Relaxed point defects in ZnIn2P4S12 (P2)

Each is one defect in a periodic cell, named by the atoms that it adds and removes. Nearby atoms may have rearranged, and its site needn't be the most stable one. Unless it was free, the lattice is the bulk crystal's, which may come from another functional.

Zn in place of one In atom (In5P12S36Zn4, charge +1), relaxed in r2SCAN+rVV10:
57
Lattice="8.0011 0 -6.5233 0 10.476 0 10.1073 0 6.5825" pbc="T T T"
P 8.041 10.448 -5.405
S 9.043 5.284 -4.917
S 9.078 8.749 -4.927
S 9.045 1.618 -4.846
S 6.118 10.468 -4.834
S 5.002 1.602 -1.661
S 8.045 3.574 -1.666
S 7.922 10.459 -1.671
S 14.033 0.026 -1.625
S 11.058 1.596 -1.65
S 14.09 3.556 -1.644
S 4.933 5.242 -1.615
S 10.957 5.269 -1.588
S 1.98 6.933 -1.615
S 7.99 6.966 -1.561
S 11.128 8.724 -1.567
S 2.036 10.355 -1.608
S 14.053 6.943 -1.547
S 4.962 8.748 -1.5
P 2.948 5.226 -1.116
P 8.978 5.235 -1.073
P 15.041 5.209 -1.064
P 6.004 10.447 -1.057
P 12.099 10.46 -1.065
In 5.991 3.347 0.022
In 12.049 3.332 0.043
Zn 12.067 6.946 0.044
Zn 0.105 6.976 -0.002
Zn 5.96 6.981 0.014
In 9.04 8.882 0.048
In 18.084 3.338 0.061
In 15.101 8.856 0.054
Zn 3.064 9.001 0.125
P 9.048 5.232 1.127
P 15.115 5.217 1.138
P 3.025 5.258 1.085
P 5.988 0.004 1.163
P 12.061 10.467 1.16
S 3.958 7.007 1.545
S 7.066 5.283 1.641
S 10.041 6.949 1.63
S 16.108 6.934 1.636
S 4.073 0.03 1.717
S 10.135 0.036 1.722
S 7.037 1.632 1.696
S 13.095 1.612 1.728
S 16.033 3.544 1.727
S 3.961 3.616 1.729
S 9.981 3.571 1.717
S 13.13 5.269 1.654
S 6.974 8.745 1.658
S 13.031 8.728 1.668
S 9.217 1.567 4.842
S 12.135 3.536 4.915
S 9.013 5.241 4.945
S 9.201 8.698 4.977
P 10.196 10.417 5.485

Zn in place of one In atom (In5P12S36Zn4, charge -1), relaxed in r2SCAN+rVV10:
57
Lattice="8.0011 0 -6.5233 0 10.476 0 10.1073 0 6.5825" pbc="T T T"
P 8.01 10.439 -5.416
S 9.049 8.733 -4.964
S 9.051 5.256 -4.926
S 8.997 1.61 -4.825
S 6.084 10.464 -4.838
S 5.026 1.617 -1.668
S 2.074 3.542 -1.666
S 7.932 10.46 -1.66
S 14.017 0.023 -1.625
S 11.057 1.603 -1.643
S 8.089 3.551 -1.646
S 14.126 3.556 -1.632
S 4.972 5.259 -1.572
S 10.988 5.266 -1.567
S 8.022 6.944 -1.57
S 2.053 6.961 -1.598
S 11.118 8.719 -1.567
S 14.076 6.943 -1.543
S 4.965 8.739 -1.525
P 2.972 5.234 -1.092
P 8.998 5.225 -1.067
P 15.066 5.217 -1.052
P 6.007 10.445 -1.078
P 12.094 10.462 -1.072
In 0.017 3.312 -0.007
In 6.001 3.327 0.031
In 12.062 3.325 0.04
Zn 0.136 7.004 -0.024
Zn 5.885 7.033 0.039
Zn 12.062 6.963 0.047
In 9.016 8.874 0.031
Zn 3.015 9.057 0.045
In 15.114 8.873 0.054
P 3.047 5.243 1.111
P 9.062 5.222 1.135
P 5.959 10.471 1.147
P 15.132 5.221 1.15
P 12.036 10.463 1.156
S 7.09 5.27 1.647
S 13.142 5.264 1.65
S 10.052 6.948 1.63
S 16.11 6.94 1.647
S 3.962 6.982 1.607
S 6.957 8.727 1.639
S 10.113 0.021 1.71
S 7.016 1.611 1.707
S 13.068 1.607 1.728
S 16.039 3.547 1.73
S 3.955 3.565 1.706
S 10.003 3.563 1.717
S 13.015 8.722 1.654
S 4.05 10.467 1.693
S 9.125 1.596 4.892
S 12.087 10.43 4.929
S 9.038 5.255 4.958
S 9.175 8.713 4.978
P 10.177 10.457 5.465

Zn in place of one P atom (In6P11S36Zn4, charge +1), relaxed in r2SCAN+rVV10:
57
Lattice="8.0011 0 -6.5233 0 10.476 0 10.1073 0 6.5825" pbc="T T T"
Zn 8.191 6.839 -6.043
S 8.008 0.939 -5.537
S 9.096 4.839 -4.933
S 6.156 0.313 -4.838
S 9.247 8.25 -4.549
Zn 7.754 9.591 -3.666
S 5.011 1.643 -1.669
S 11.057 1.639 -1.654
S 8.086 3.592 -1.676
S 14.128 3.662 -1.707
S 7.951 0.06 -1.579
S 14.047 0.134 -1.618
S 4.96 5.281 -1.646
S 10.996 5.315 -1.618
S 14.046 7.076 -1.566
S 5.019 8.739 -1.564
S 8.018 6.977 -1.503
S 11.156 8.767 -1.538
S 2.027 0.222 -1.411
S 1.922 6.947 -1.444
P 12.12 0.049 -1.055
P 2.988 5.22 -1.119
P 9.035 5.244 -1.079
P 15.03 5.341 -1.127
P 5.942 0.002 -1.047
In 6.091 3.344 0.024
In 12.087 3.379 -0.015
Zn 6.007 6.913 0.037
In 15.132 8.98 0.029
Zn 12.136 7.019 0.057
In 9.121 8.832 0.118
In 2.917 8.856 0.192
P 3.092 5.045 1.077
P 9.119 5.219 1.126
P 15.118 5.292 1.078
P 12.089 0.061 1.171
P 6.022 10.461 1.174
S 4.024 3.371 1.607
S 16.101 3.633 1.574
S 13.158 5.315 1.634
S 4.089 6.756 1.621
S 10.13 6.932 1.65
S 16.112 7.005 1.635
S 6.984 8.701 1.624
S 10.169 0.027 1.746
S 7.131 1.578 1.653
S 13.075 1.709 1.729
S 10.042 3.549 1.673
S 7.147 5.262 1.652
S 13.118 8.826 1.687
S 4.128 10.45 1.81
S 9.132 1.675 4.578
S 12.167 3.605 4.749
S 8.987 5.517 4.86
S 9.335 8.883 5.25
P 10.168 0.231 5.517
In 9.959 3.514 6.167

Zn in place of one P atom (In6P11S36Zn4, charge +3), loosely relaxed in r2SCAN+rVV10:
57
Lattice="8.0011 0 -6.5233 0 10.476 0 10.1073 0 6.5825" pbc="T T T"
Zn 7.8 6.985 -6.072
P 7.973 10.456 -5.333
S 8.873 5.196 -5.112
S 8.96 1.642 -4.803
S 8.967 8.744 -4.776
S 6.039 10.469 -4.816
Zn 10.745 5.8 -4.091
S 8.063 3.626 -1.899
S 10.944 5.317 -1.772
S 7.998 0.053 -1.684
S 14.058 3.536 -1.744
S 14.013 0.166 -1.605
S 5.024 1.587 -1.63
S 2.144 3.324 -1.586
S 14.074 6.94 -1.611
S 7.953 7.005 -1.635
S 11.191 8.744 -1.613
S 2.003 10.368 -1.559
S 10.955 1.599 -1.528
S 5.162 8.699 -1.458
P 2.954 5.058 -1.436
S 4.916 5.233 -1.302
P 8.949 5.287 -1.236
P 15.028 5.202 -1.107
P 6.092 10.473 -1.067
P 12.08 0.017 -1.027
In 6.269 3.26 -0.086
In 2.888 8.536 -0.078
In 9.089 8.875 -0.073
Zn 12.13 7.038 0.008
In 15.088 8.918 0.003
In 12.147 3.221 0.056
In 17.892 3.271 0.138
Zn 6.059 7.161 0.331
P 9.095 5.242 0.982
P 14.979 5.175 1.107
P 6.336 0.185 1.177
P 12.056 10.418 1.202
S 7.541 1.716 1.529
S 12.977 5.24 1.529
S 7.101 5.289 1.531
S 10.037 6.97 1.513
S 10.019 3.597 1.602
S 15.776 3.443 1.696
S 4.152 7.377 1.703
S 13.068 8.695 1.65
S 13.052 1.571 1.826
S 4.323 2.611 1.829
S 15.858 6.899 1.759
S 7.098 8.905 1.813
S 10.149 10.377 1.772
S 4.308 0.658 1.908
S 12.089 6.734 4.795
S 9.165 1.495 4.869
S 8.997 5.187 4.98
S 9.239 8.562 5.111
P 10.158 10.369 5.549

Zn in place of one P atom (In6P11S36Zn4, charge -1), relaxed in r2SCAN+rVV10:
57
Lattice="8.0011 0 -6.5233 0 10.476 0 10.1073 0 6.5825" pbc="T T T"
In 8.072 3.332 -6.419
Zn 8.06 6.838 -6.286
P 7.995 10.414 -5.299
S 6.047 -0.001 -4.821
S 8.659 5.185 -4.758
S 9.012 1.569 -4.743
S 8.92 8.685 -4.713
Zn 10.832 5.579 -4.297
S 10.959 5.29 -1.758
S 7.988 0.037 -1.677
S 5.05 1.583 -1.744
S 11.087 1.61 -1.658
S 8.151 3.507 -1.737
S 14.08 3.596 -1.739
S 14.053 0.038 -1.626
S 4.999 5.228 -1.638
S 7.948 6.938 -1.606
S 14.08 6.963 -1.58
S 11.147 8.729 -1.585
S 5.092 8.711 -1.504
S 2.037 10.276 -1.521
P 8.979 5.231 -1.203
P 15.052 5.226 -1.084
S 2.193 6.675 -1.054
P 6.065 10.463 -1.093
P 12.127 10.467 -1.081
P 3.142 4.824 -0.84
In 6.1 3.339 -0.131
In 12.15 3.286 0.008
Zn 12.141 7.041 0.03
In 9.024 8.892 -0.019
In 15.129 8.863 0.04
Zn 5.89 6.916 0.133
In 3.112 8.806 0.356
S 3.681 3.797 0.934
P 9.108 5.215 1.004
P 6.06 0.103 1.134
P 15.039 5.188 1.12
P 12.041 10.464 1.15
S 10.071 6.948 1.52
S 7.097 1.75 1.628
S 10.028 3.547 1.577
S 7.15 5.263 1.574
S 13.031 5.256 1.56
S 10.127 0.011 1.706
S 4.145 0.304 1.679
S 13.091 1.591 1.725
S 15.849 3.466 1.66
S 15.923 6.93 1.696
S 13.029 8.736 1.656
S 7.061 8.87 1.676
S 4.306 7.224 1.875
S 12.061 3.525 4.785
S 9.214 1.52 4.977
S 9.017 5.226 4.966
S 9.264 8.602 5.107
P 10.221 10.369 5.583

Zn in place of one P atom (In6P11S36Zn4, charge -3), loosely relaxed in r2SCAN+rVV10:
57
Lattice="8.0011 0 -6.5233 0 10.476 0 10.1073 0 6.5825" pbc="T T T"
P 8.01 10.459 -5.333
S 8.727 5.307 -4.939
S 6.059 0.034 -4.839
S 9.043 1.599 -4.766
S 8.944 8.721 -4.827
S 8.026 0.007 -1.7
S 5.098 1.603 -1.732
S 1.994 0 -1.575
S 14.034 0.014 -1.61
S 11.07 1.585 -1.633
S 8.029 3.539 -1.558
S 14.086 3.588 -1.649
S 4.963 5.205 -1.564
S 10.948 5.244 -1.587
S 2.086 6.971 -1.617
S 5.134 8.728 -1.65
S 11.14 8.715 -1.567
S 7.994 6.922 -1.518
S 14.036 6.964 -1.534
P 6.093 10.45 -1.139
P 12.11 10.455 -1.056
P 8.969 5.194 -1.042
P 15.034 5.234 -1.041
P 2.975 5.191 -0.908
In 12.06 3.334 0.031
Zn 0.228 6.908 -0.038
Zn 12.066 6.928 0.039
In 9.026 8.874 0.01
In 0.142 3.396 0.069
Zn 5.875 6.827 0.106
In 3.11 8.762 0.103
In 15.114 8.838 0.086
In 5.781 3.306 0.167
P 6.079 0.008 1.089
P 9.075 5.23 1.158
P 15.061 5.213 1.162
P 12.047 10.463 1.169
Zn 2.995 5.21 1.443
S 4.162 0.145 1.604
S 7.203 1.576 1.594
S 13.057 5.25 1.628
S 10.099 6.961 1.608
S 7.042 8.749 1.625
S 10.129 0.036 1.712
S 13.086 1.607 1.718
S 15.89 3.496 1.68
S 10.03 3.567 1.724
S 7.146 5.273 1.735
S 15.945 6.947 1.727
S 4.164 7.149 1.666
S 13.014 8.736 1.684
S 4.143 3.393 1.936
S 12.103 3.609 4.835
S 8.972 5.27 4.931
S 9.143 1.609 4.99
S 9.212 8.705 5.057
P 10.184 10.469 5.551

Zn in place of one P atom (In6P11S36Zn4, charge +2, atomic moments summing to 0.6 μB), loosely relaxed in r2SCAN+rVV10:
57
Lattice="8.0011 0 -6.5233 0 10.476 0 10.1073 0 6.5825" pbc="T T T"
P 7.899 10.389 -5.446
S 9.739 4.899 -5.239
S 8.914 1.548 -4.895
S 8.832 8.637 -4.942
Zn 10.947 6.17 -3.819
S 7.969 0.028 -1.75
S 8.045 3.653 -1.838
S 13.985 0.082 -1.66
S 5.013 1.611 -1.665
S 14.018 3.543 -1.708
S 10.923 5.378 -1.653
S 1.957 3.441 -1.569
S 14.037 6.926 -1.593
S 11.147 8.754 -1.553
S 10.994 1.648 -1.488
S 1.906 6.782 -1.487
S 7.887 7.004 -1.541
S 5.087 8.729 -1.506
P 6.073 0.002 -1.118
P 15.006 5.183 -1.128
P 8.909 5.303 -1.147
P 12.09 0.029 -1.024
S 4.659 5.21 -0.908
P 2.616 5.048 -0.599
In 6.174 3.276 -0.049
In 2.874 8.688 -0.034
In 9.083 8.936 -0.038
In 15.061 8.883 -0.021
Zn 12.107 6.998 0.107
In 12.233 3.21 0.176
Zn 5.953 7.055 0.307
P 6.325 0.149 1.113
P 9.11 5.244 1.065
P 15.14 5.184 1.079
P 12.096 10.419 1.205
S 7.459 1.718 1.518
S 16.192 6.877 1.527
S 10.063 3.591 1.639
S 13.172 5.239 1.649
S 7.128 5.266 1.621
S 10.062 6.969 1.579
S 16.087 0.006 1.663
S 4.111 2.44 1.734
S 16.051 3.513 1.682
S 13.078 8.662 1.66
S 7.149 8.896 1.742
S 13.15 1.531 1.847
S 4.234 7.712 1.812
S 10.191 10.434 1.766
S 4.287 0.505 1.86
S 9.057 1.471 4.742
S 8.973 5.145 4.85
S 9.086 8.681 4.829
S 12.058 10.407 4.941
P 10.101 10.375 5.42
Zn 9.897 6.973 6.275
In 9.914 3.121 6.452

Zn in place of one P atom (In6P11S36Zn4, charge -2, atomic moments summing to 0.6 μB), relaxed in r2SCAN+rVV10:
57
Lattice="8.0011 0 -6.5233 0 10.476 0 10.1073 0 6.5825" pbc="T T T"
In 8.064 3.399 -6.45
P 8.014 10.46 -5.332
S 8.731 5.281 -4.915
S 6.069 0.03 -4.824
S 9.012 1.621 -4.756
S 8.956 8.723 -4.813
S 8.019 0.028 -1.673
S 5.079 1.622 -1.686
S 14.068 3.596 -1.673
S 14.032 0.024 -1.597
S 11.06 1.587 -1.618
S 8.062 3.551 -1.601
S 4.964 5.185 -1.584
S 10.96 5.258 -1.592
S 2.076 6.938 -1.588
S 5.121 8.748 -1.631
S 11.137 8.716 -1.562
S 1.992 10.461 -1.581
S 7.998 6.94 -1.53
S 14.038 6.975 -1.545
P 8.985 5.216 -1.054
P 15.024 5.244 -1.058
P 6.089 10.467 -1.114
P 2.982 5.164 -0.951
P 12.107 10.455 -1.047
In 12.06 3.322 0.043
Zn 0.189 6.902 0.008
Zn 5.918 6.861 0.032
Zn 12.067 6.942 0.041
In 9.033 8.885 0.024
In 5.945 3.33 0.104
In 3.087 8.77 0.105
In 15.114 8.849 0.09
P 6.079 0.016 1.117
P 9.085 5.229 1.15
P 15.048 5.21 1.149
P 12.044 10.461 1.18
Zn 2.981 5.17 1.416
S 4.15 0.134 1.644
S 7.197 1.587 1.634
S 13.047 5.251 1.62
S 10.085 6.958 1.62
S 4.184 7.088 1.609
S 7.027 8.753 1.638
S 10.126 0.027 1.73
S 13.08 1.606 1.734
S 15.869 3.484 1.664
S 10.012 3.559 1.723
S 7.138 5.302 1.698
S 15.948 6.934 1.72
S 13.016 8.731 1.685
S 4.204 3.394 1.913
S 12.1 3.579 4.851
S 8.972 5.267 4.932
S 9.145 1.599 4.975
S 9.216 8.692 5.069
P 10.182 10.461 5.551

Zn in place of one S atom (In6P12S35Zn4, charge +2), loosely relaxed in r2SCAN+rVV10:
57
Lattice="8.0011 0 -6.5233 0 10.476 0 10.1073 0 6.5825" pbc="T T T"
P 7.987 10.467 -5.326
S 9.015 5.352 -5.024
S 6.066 0.075 -4.8
S 9.027 8.824 -4.766
S 8.803 1.791 -4.68
Zn 10.899 1.359 -3.936
S 8.285 3.648 -1.892
S 14.048 0.117 -1.651
S 11.038 1.65 -1.654
S 2.07 3.483 -1.675
S 14.096 3.653 -1.685
S 2.024 0.071 -1.55
S 7.979 0.142 -1.551
S 4.974 1.602 -1.595
S 4.998 5.176 -1.596
S 11.087 5.376 -1.643
S 8.053 7.026 -1.615
S 14.09 7.063 -1.601
S 5.146 8.715 -1.556
S 11.137 8.761 -1.591
P 9.108 5.337 -1.171
P 15.039 5.324 -1.116
P 12.143 10.474 -1.093
P 6.051 0.001 -1.042
P 3.01 5.122 -1.027
In 6.382 3.284 -0.288
In 2.95 8.669 -0.085
Zn 5.996 6.857 -0.041
Zn 12.117 7.062 0.014
In 12.166 3.525 0.085
In 9.066 8.904 0.05
In 15.125 8.943 0.051
P 9.115 5.242 1.036
P 12.049 0.088 1.133
P 15.144 5.304 1.092
P 6.074 0.03 1.195
P 3.065 5.054 1.169
S 7.106 5.23 1.494
S 4.027 6.881 1.531
S 10.008 3.547 1.582
S 16.017 3.597 1.623
S 10.068 6.954 1.613
S 16.147 7.004 1.609
S 13.021 8.819 1.631
S 10.135 0.102 1.699
S 13.122 1.696 1.654
S 13.173 5.4 1.652
S 7.072 8.826 1.731
S 6.769 1.813 1.792
S 4.141 10.127 1.818
S 8.998 5.335 4.822
S 9.123 1.608 4.94
S 12.159 6.833 4.907
S 9.253 8.756 5.033
P 10.2 0.037 5.549
In 10.06 3.501 6.446
Zn 10.112 6.921 6.491

Zn in place of one S atom (In6P12S35Zn4, charge -2), loosely relaxed in r2SCAN+rVV10:
57
Lattice="8.0011 0 -6.5233 0 10.476 0 10.1073 0 6.5825" pbc="T T T"
P 7.898 10.405 -5.286
S 8.872 5.146 -4.979
S 5.956 0.038 -4.838
S 8.917 1.553 -4.729
S 8.812 8.675 -4.736
S 4.763 5.117 -1.81
S 11.103 1.586 -1.664
S 14.1 3.568 -1.748
S 8.092 0.002 -1.562
S 14.066 0.032 -1.62
S 5.179 1.688 -1.636
S 10.97 5.194 -1.609
S 1.961 6.938 -1.566
S 8.233 6.981 -1.584
S 14.066 6.954 -1.578
S 11.15 8.736 -1.591
S 5.104 8.87 -1.571
S 7.967 3.635 -1.507
S 2.038 10.369 -1.399
P 2.837 5.178 -1.094
P 15.058 5.207 -1.132
P 12.136 10.455 -1.08
P 6.169 0.074 -1.007
P 9.038 5.191 -0.883
Zn 6.052 6.881 -0.737
Zn 12.045 6.895 -0.063
In 12.129 3.301 -0.013
Zn 0.094 6.946 -0.004
In 15.088 8.859 0.057
In 5.861 3.513 0.227
In 9.057 8.841 0.183
In 3.173 8.913 0.486
P 15.113 5.189 1.076
P 6.163 0.192 1.233
P 2.889 5.067 1.153
P 12.117 10.462 1.153
S 6.187 5.845 1.329
P 9.13 5.181 1.351
S 3.616 3.218 1.498
S 15.968 3.483 1.635
S 13.158 5.27 1.587
Zn 4.235 6.908 1.58
S 16.118 6.891 1.597
S 10.257 6.96 1.569
S 13.185 1.586 1.688
S 7.218 1.846 1.686
S 10.262 3.525 1.657
S 13.05 8.711 1.656
S 10.214 0.055 1.754
S 4.261 0.358 1.824
S 7.054 8.95 1.824
S 12.031 3.519 4.836
S 9.167 1.494 4.909
S 9.003 5.218 4.864
S 9.195 8.668 5.033
P 10.19 10.383 5.599
In 10.095 3.24 6.567

Zn in place of one S atom (In6P12S35Zn4, charge -4), loosely relaxed in r2SCAN+rVV10:
57
Lattice="8.0011 0 -6.5233 0 10.476 0 10.1073 0 6.5825" pbc="T T T"
P 7.922 10.383 -5.326
S 8.966 5.261 -5.13
S 8.951 1.524 -4.738
S 8.751 8.637 -4.749
S 4.78 5.087 -1.967
S 11.108 1.591 -1.683
S 5.178 1.668 -1.696
S 14.107 3.569 -1.72
S 5.129 8.853 -1.669
S 8.097 0.024 -1.572
S 14.042 0.005 -1.622
S 10.965 5.213 -1.558
S 14.045 6.942 -1.598
S 8.21 6.959 -1.594
S 11.113 8.741 -1.561
S 8.026 3.609 -1.529
S 2.04 10.279 -1.426
P 2.865 5.153 -1.194
P 6.155 0.044 -1.057
P 15.076 5.213 -1.118
P 12.115 10.453 -1.075
P 9.014 5.189 -0.857
Zn 5.959 6.832 -0.801
Zn 0.245 6.986 -0.142
In 0.122 3.254 -0.013
In 12.09 3.319 -0.004
Zn 12.022 6.904 -0.025
In 15.117 8.834 0.071
In 5.811 3.493 0.154
In 9.016 8.852 0.175
In 3.313 8.443 0.585
P 15.13 5.192 1.092
P 3.083 5.317 1.117
P 12.099 -0.001 1.156
P 6.092 0.169 1.184
S 6.077 5.791 1.198
P 9.074 5.201 1.383
S 3.599 3.343 1.452
S 7.169 1.811 1.637
S 16.014 3.489 1.616
S 13.154 5.248 1.569
S 16.1 6.884 1.633
S 10.209 6.986 1.579
S 13.033 8.72 1.648
S 16.075 0.074 1.695
S 4.188 0.312 1.687
S 13.19 1.592 1.667
S 10.236 3.555 1.702
S 10.202 0.086 1.758
S 7.008 8.926 1.777
Zn 4.322 6.933 2.634
S 12.053 6.843 4.74
S 12.09 3.427 4.795
S 9.004 5.229 4.849
S 9.168 1.508 4.946
S 9.187 8.671 5.021
P 10.236 10.383 5.564

Zn in place of one S atom (In6P12S35Zn4, charge +1, atomic moments summing to 0.6 μB), loosely relaxed in r2SCAN+rVV10:
57
Lattice="8.0011 0 -6.5233 0 10.476 0 10.1073 0 6.5825" pbc="T T T"
P 7.996 10.455 -5.334
S 9.052 5.285 -5.043
S 6.08 0.05 -4.793
S 9.045 8.806 -4.8
S 8.814 1.776 -4.692
Zn 10.9 1.315 -3.942
S 4.933 5.376 -1.775
S 14.049 0.095 -1.656
S 4.956 1.538 -1.663
S 11.044 1.638 -1.67
S 8.168 3.608 -1.717
S 14.086 3.64 -1.669
S 2.015 0.116 -1.553
S 7.986 0.105 -1.569
S 11.048 5.314 -1.622
S 8.075 6.996 -1.607
S 14.07 7.048 -1.583
S 5.176 8.682 -1.562
S 11.139 8.757 -1.604
P 6.048 0 -1.057
P 3.018 5.196 -1.122
P 9.06 5.278 -1.115
P 15.036 5.309 -1.112
P 12.143 10.462 -1.098
In 6.044 3.397 -0.101
In 2.99 8.687 -0.133
Zn 6.034 6.901 0.007
Zn 12.108 7.036 0.004
In 9.064 8.892 0.046
In 12.129 3.54 0.102
In 15.121 8.937 0.055
P 12.055 0.089 1.127
P 3.109 5.024 1.081
P 9.129 5.293 1.094
P 15.163 5.289 1.093
P 6.114 0.005 1.185
S 4.021 6.856 1.505
S 13.128 1.701 1.634
S 16.058 3.598 1.618
S 7.177 5.359 1.634
S 10.168 7 1.587
S 16.163 7.001 1.601
S 13.033 8.831 1.643
S 10.139 0.127 1.679
S 10.04 3.605 1.665
S 13.2 5.399 1.661
S 7.046 8.728 1.679
S 6.912 1.676 1.841
S 4.16 10.11 1.794
S 12.191 3.538 4.818
S 8.986 5.346 4.82
S 12.049 6.885 4.928
S 9.113 1.622 4.952
S 9.236 8.77 5.024
P 10.191 0.041 5.543
In 10.112 3.511 6.405
Zn 10.121 6.916 6.541

Zn in place of one S atom (In6P12S35Zn4, charge -1, atomic moments summing to 0.6 μB), loosely relaxed in r2SCAN+rVV10:
57
Lattice="8.0011 0 -6.5233 0 10.476 0 10.1073 0 6.5825" pbc="T T T"
P 7.947 10.42 -5.323
S 8.876 5.174 -4.953
S 8.958 1.571 -4.766
S 8.906 8.679 -4.808
S 6.02 10.465 -4.804
S 4.777 5.107 -1.808
S 11.1 1.579 -1.667
S 14.124 3.569 -1.734
S 14.056 0.035 -1.624
S 5.141 1.671 -1.615
S 10.984 5.183 -1.591
S 8.26 6.974 -1.601
S 14.066 6.955 -1.575
S 11.145 8.721 -1.576
S 5.083 8.837 -1.554
S 8.066 10.455 -1.557
S 7.977 3.62 -1.51
S 2.003 6.986 -1.507
S 1.991 10.451 -1.522
P 2.869 5.193 -1.073
P 15.057 5.217 -1.115
P 12.128 10.448 -1.076
P 6.152 0.068 -0.997
P 9.049 5.18 -0.879
Zn 6.095 6.86 -0.767
In 12.137 3.286 -0.005
Zn 12.045 6.89 -0.041
In 18.062 3.261 0.056
In 15.076 8.875 0.054
In 5.902 3.516 0.2
In 9.066 8.825 0.199
In 3.092 8.931 0.255
P 15.114 5.198 1.094
P 6.119 0.142 1.238
P 2.879 5.105 1.171
P 12.112 10.458 1.156
S 6.253 5.864 1.313
P 9.135 5.156 1.358
S 3.677 3.311 1.6
S 13.161 5.266 1.605
Zn 4.306 6.912 1.612
S 10.247 6.943 1.593
S 16.112 6.91 1.611
S 13.201 1.573 1.686
S 7.117 1.818 1.731
S 10.257 3.497 1.661
S 15.981 3.499 1.669
S 13.052 8.71 1.661
S 10.205 0.054 1.753
S 4.178 0.219 1.781
S 7.036 8.925 1.841
S 9.113 1.526 4.917
S 12.023 3.569 4.856
S 9.014 5.23 4.884
S 9.184 8.682 5.017
P 10.157 10.413 5.555
Zn 10.125 6.925 6.562

Zn in place of one S atom (In6P12S35Zn4, charge -3, atomic moments summing to 0.5 μB), loosely relaxed in r2SCAN+rVV10:
57
Lattice="8.0011 0 -6.5233 0 10.476 0 10.1073 0 6.5825" pbc="T T T"
P 7.893 10.392 -5.298
S 8.913 5.193 -5.03
S 8.91 1.539 -4.718
S 8.765 8.657 -4.725
S 4.766 5.111 -1.869
S 14.119 3.564 -1.769
S 11.094 1.58 -1.692
S 5.177 1.667 -1.661
S 14.051 0.029 -1.643
S 10.966 5.199 -1.616
S 14.06 6.946 -1.62
S 8.214 6.956 -1.59
S 11.134 8.729 -1.604
S 5.11 8.845 -1.586
S 8.089 10.47 -1.577
S 7.99 3.61 -1.529
S 2.056 10.327 -1.367
P 15.071 5.213 -1.155
P 2.852 5.188 -1.119
P 12.121 10.447 -1.102
P 6.162 0.05 -1.023
P 9.028 5.175 -0.886
Zn 6.01 6.849 -0.729
In 12.126 3.306 -0.055
Zn 12.033 6.892 -0.087
In 0.048 3.247 -0.005
Zn 0.136 6.971 -0.042
In 15.095 8.852 0.031
In 5.844 3.499 0.196
In 9.04 8.83 0.168
In 3.242 8.688 0.56
P 15.12 5.192 1.053
P 12.112 10.461 1.13
P 6.149 0.179 1.214
P 2.968 5.152 1.15
S 6.156 5.802 1.288
P 9.12 5.168 1.351
S 3.602 3.244 1.454
S 13.19 1.583 1.648
S 7.222 1.827 1.649
S 10.28 3.523 1.644
S 15.981 3.487 1.608
S 13.16 5.265 1.553
S 16.117 6.888 1.584
S 10.246 6.956 1.552
S 13.042 8.704 1.62
S 16.049 0.05 1.71
S 10.215 0.052 1.741
S 4.25 0.347 1.768
S 7.043 8.932 1.805
Zn 4.272 6.888 2.144
S 12.049 3.509 4.823
S 9.013 5.227 4.847
S 9.186 1.503 4.924
S 12.068 6.925 4.93
S 9.2 8.678 5.022
P 10.224 10.385 5.594

In in place of one Zn atom (In7P12S36Zn2, charge +1), loosely relaxed in r2SCAN+rVV10:
57
Lattice="8.0011 0 -6.5233 0 10.476 0 10.1073 0 6.5825" pbc="T T T"
P 7.959 10.465 -5.411
S 9.094 5.199 -4.876
S 8.984 8.741 -4.888
S 6.045 0.004 -4.847
S 9.005 1.594 -4.837
S 5.961 3.557 -4.839
S 8 0.033 -1.66
S 13.994 0.051 -1.656
S 5.034 1.602 -1.663
S 11.029 1.601 -1.663
S 8.114 3.546 -1.669
S 14.106 3.543 -1.647
S 4.98 5.237 -1.611
S 11.01 5.259 -1.57
S 8.045 6.939 -1.584
S 14.07 6.945 -1.558
S 2.071 6.951 -1.62
S 5.115 8.715 -1.597
S 11.126 8.708 -1.581
P 3.012 5.188 -1.094
P 9.025 5.214 -1.073
P 15.014 5.204 -1.06
P 6.083 10.468 -1.097
P 12.07 10.467 -1.086
In 6.074 3.301 0.014
In 12.027 3.297 0.034
Zn 6.062 6.951 0.013
Zn 12.042 6.952 0.049
In 3.093 8.929 0.017
In 9.053 8.878 0.026
In 15.01 8.928 0.032
P 3.088 5.208 1.112
P 9.08 5.217 1.13
P 15.099 5.189 1.147
P 6.037 10.467 1.137
P 12.023 10.47 1.147
S 7.095 5.261 1.627
S 4.031 6.948 1.614
S 10.059 6.942 1.639
S 6.982 8.71 1.637
S 10.106 0.037 1.709
S 4.112 0.051 1.706
S 7.076 1.605 1.709
S 13.072 1.605 1.713
S 3.998 3.549 1.702
S 9.993 3.551 1.726
S 13.129 5.237 1.659
S 16.034 6.957 1.665
S 12.994 8.721 1.654
S 12.061 0.002 4.893
S 9.1 1.594 4.883
S 12.152 3.553 4.893
S 9.008 5.192 4.927
S 9.122 8.741 4.937
P 10.146 10.465 5.459
In 10.108 3.263 6.577
In 10.107 6.932 6.577
